Relaxed structures: P63/mmc CrSb(0001) on Pm-3n Nb3Pt(111)

3 cells of CrSb(0001) on 1 of Nb3Pt(111), with [1-100] along [10-1]; the film is strained by +1.2% and +1.2% in the plane and −1.4% along its normal. The learned potential PET-MAD placed the film on the substrate, for up to three pairs of terminations. DFT then relaxed up to 6 Å on each side of the interface, with the rest of the substrate held and the rest of the film rigid, and the same atoms of each slab alone.

The interface (15 Cr, 24 Nb, 8 Pt and 15 Sb atoms), relaxed in r2SCAN+rVV10:
62
Lattice="7.2961 0 0 -3.648 6.3186 0 0 0 38.4" pbc="T T F"
Nb 1.712 0.264 7.308
Nb 6.216 1.357 7.309
Nb 3.013 4.706 7.305
Pt 3.644 2.106 7.914
Nb 0.807 2.616 8.548
Nb 0.985 5.72 8.543
Nb -1.799 4.307 8.551
Pt 0.003 0.003 9.546
Nb 2.764 0.491 10.052
Nb 5.481 2.147 10.053
Nb 2.691 3.681 10.054
Pt -0.002 4.213 10.838
Nb 5.438 0.004 11.578
Nb 0.93 1.607 11.576
Nb 4.572 4.71 11.582
Pt 3.648 2.106 12.291
Nb -0.91 2.618 13.047
Nb 1.836 4.223 13.049
Nb -0.929 5.799 13.049
Pt -0.001 0.001 13.793
Nb 4.558 0.546 14.564
Nb 1.837 2.099 14.563
Nb 4.545 3.678 14.563
Pt -0.002 4.214 15.242
Nb -0.92 1.633 16.011
Nb 2.693 4.706 16.009
Nb -1.775 6.3 16.01
Pt 3.645 2.108 16.915
Nb 0.939 2.69 17.461
Nb -1.797 4.16 17.459
Nb 0.849 5.795 17.459
Pt 7.294 0 17.928
Cr 2.481 0.272 18.956
Cr 5.822 2.018 18.959
Cr 2.635 4.037 18.957
Sb 1.095 2.162 20.336
Sb -2.33 4.298 20.332
Sb 1.23 6.194 20.338
Cr 2.423 0.048 21.712
Cr 6.042 2.083 21.712
Cr 2.47 4.198 21.711
Sb 7.291 0 23.112
Sb 3.643 2.106 23.093
Sb -0.005 4.212 23.073
Cr 2.428 0.001 24.45
Cr 6.076 2.107 24.45
Cr 2.428 4.214 24.45
Sb 4.86 0.001 25.807
Sb 1.212 2.107 25.807
Sb 4.86 4.214 25.807
Cr 2.428 0.001 27.163
Cr 6.076 2.107 27.163
Cr 2.428 4.214 27.163
Sb 7.292 0.001 28.52
Sb 3.644 2.107 28.52
Sb -0.004 4.214 28.52
Cr 2.428 0.001 29.876
Cr 6.076 2.107 29.876
Cr 2.428 4.214 29.876
Sb 4.86 0.001 31.233
Sb 1.212 2.107 31.233
Sb 4.86 4.214 31.233

The strained slab of P63/mmc CrSb(0001) alone (15 Cr and 15 Sb atoms), relaxed in r2SCAN+rVV10:
30
Lattice="7.2961 0 0 -3.648 6.3186 0 0 0 25.6" pbc="T T F"
Cr 2.432 0.003 6.733
Cr -1.216 2.109 6.733
Cr 2.432 4.215 6.733
Sb 4.864 0.004 7.978
Sb 1.216 2.11 7.978
Sb -2.432 4.216 7.978
Cr 2.433 0.005 9.388
Cr -1.215 2.111 9.388
Cr 2.433 4.217 9.388
Sb 0.001 0.004 10.736
Sb 3.649 2.111 10.736
Sb 0.001 4.217 10.736
Cr 2.432 0.004 12.122
Cr -1.216 2.11 12.122
Cr 2.432 4.216 12.122
Sb 4.864 0.004 13.478
Sb 1.216 2.11 13.478
Sb -2.432 4.216 13.478
Cr 2.432 0.004 14.835
Cr -1.216 2.11 14.835
Cr 2.432 4.216 14.835
Sb 0 0.004 16.191
Sb 3.648 2.11 16.191
Sb 0 4.216 16.191
Cr 2.432 0.004 17.548
Cr -1.216 2.11 17.548
Cr 2.432 4.216 17.548
Sb 4.864 0.004 18.904
Sb 1.216 2.11 18.904
Sb -2.432 4.216 18.904

The interface (15 Cr, 24 Nb, 8 Pt and 15 Sb atoms), relaxed in r2SCAN+rVV10:
62
Lattice="7.2961 0 0 -3.648 6.3186 0 0 0 38.4" pbc="T T F"
Pt -0.008 4.213 7.063
Nb 1.774 0.172 7.541
Nb 6.261 1.465 7.539
Nb 2.901 4.696 7.54
Pt 3.646 2.106 8.265
Nb 0.853 2.54 8.917
Nb -1.884 4.309 8.918
Nb 1.023 5.793 8.913
Pt 0.001 0.004 9.799
Nb 2.767 0.495 10.394
Nb 5.478 2.151 10.394
Nb 2.691 3.678 10.396
Pt -0.001 4.212 11.132
Nb 5.452 0.004 11.9
Nb 0.923 1.592 11.901
Nb 4.564 4.722 11.904
Pt 3.648 2.106 12.609
Nb -0.901 2.616 13.385
Nb 1.83 4.227 13.386
Nb -0.928 5.79 13.381
Pt -3.647 6.317 14.069
Nb 4.544 0.543 14.885
Nb 1.849 2.111 14.886
Nb 4.553 3.661 14.886
Pt -0.003 4.21 15.6
Nb -0.882 1.548 16.342
Nb 2.745 4.776 16.339
Nb -1.861 6.309 16.338
Pt 3.649 2.108 17.227
Nb 0.97 2.661 17.748
Nb -1.834 4.149 17.748
Nb 0.859 5.831 17.747
Cr 2.408 0.259 19.135
Cr 5.875 1.962 19.136
Cr 2.663 4.105 19.134
Sb 1.109 2.164 20.585
Sb -2.332 4.286 20.581
Sb 1.226 6.204 20.583
Cr 2.439 0.043 21.931
Cr 6.041 2.096 21.932
Cr 2.463 4.189 21.931
Sb 3.646 2.105 23.329
Sb -0.002 4.211 23.316
Sb 3.646 6.317 23.308
Cr 2.431 0.001 24.677
Cr 6.079 2.107 24.677
Cr 2.431 4.213 24.677
Sb 4.863 0.001 26.034
Sb 1.215 2.107 26.034
Sb 4.863 4.213 26.034
Cr 2.431 0.001 27.391
Cr 6.079 2.107 27.391
Cr 2.431 4.213 27.391
Sb 7.295 0.001 28.747
Sb 3.647 2.107 28.747
Sb -0.001 4.213 28.747
Cr 2.431 0.001 30.104
Cr 6.079 2.107 30.104
Cr 2.431 4.213 30.104
Sb 4.863 0.001 31.46
Sb 1.215 2.107 31.46
Sb 4.863 4.213 31.46
